Relaxed crystal structures

LiAuSb (F-43m), relaxed in r2SCAN:
{"group": "F-43m", "cell": {"a": 6.373}, "sites": [["Li", "4a", 0, 0, 0], ["Au", "4b", 0.5, 0.5, 0.5], ["Sb", "4c", 0.25, 0.25, 0.25]]}

LiNiSb (F-43m), relaxed in r2SCAN:
{"group": "F-43m", "cell": {"a": 5.866}, "sites": [["Li", "4a", 0, 0, 0], ["Sb", "4b", 0.5, 0.5, 0.5], ["Ni", "4c", 0.25, 0.25, 0.25]]}

LiCoSb (F-43m), relaxed in r2SCAN:
{"group": "F-43m", "cell": {"a": 6.027}, "sites": [["Li", "4a", 0, 0, 0], ["Sb", "4b", 0.5, 0.5, 0.5], ["Co", "4c", 0.25, 0.25, 0.25]]}

LiCoSb (F-43m), no spin, relaxed in r2SCAN:
{"group": "F-43m", "cell": {"a": 5.839}, "sites": [["Li", "4a", 0, 0, 0], ["Sb", "4b", 0.5, 0.5, 0.5], ["Co", "4c", 0.25, 0.25, 0.25]]}

LiNiBi (F-43m), relaxed in r2SCAN:
{"group": "F-43m", "cell": {"a": 6.043}, "sites": [["Li", "4a", 0, 0, 0], ["Bi", "4b", 0.5, 0.5, 0.5], ["Ni", "4c", 0.25, 0.25, 0.25]]}

LiRhBi (F-43m), relaxed in r2SCAN:
{"group": "F-43m", "cell": {"a": 6.222}, "sites": [["Li", "4a", 0, 0, 0], ["Bi", "4b", 0.5, 0.5, 0.5], ["Rh", "4c", 0.25, 0.25, 0.25]]}

LiGaGe (F-43m), relaxed in r2SCAN:
{"group": "F-43m", "cell": {"a": 5.941}, "sites": [["Li", "4a", 0, 0, 0], ["Ge", "4b", 0.5, 0.5, 0.5], ["Ga", "4c", 0.25, 0.25, 0.25]]}

LiGe2 (F-43m), relaxed in r2SCAN:
{"group": "F-43m", "cell": {"a": 6.18}, "sites": [["Li", "4a", 0, 0, 0], ["Ge", "4b", 0.5, 0.5, 0.5], ["Ge", "4c", 0.25, 0.25, 0.25]]}

LiCuGe (F-43m), relaxed in r2SCAN:
{"group": "F-43m", "cell": {"a": 5.681}, "sites": [["Li", "4a", 0, 0, 0], ["Ge", "4b", 0.5, 0.5, 0.5], ["Cu", "4c", 0.25, 0.25, 0.25]]}
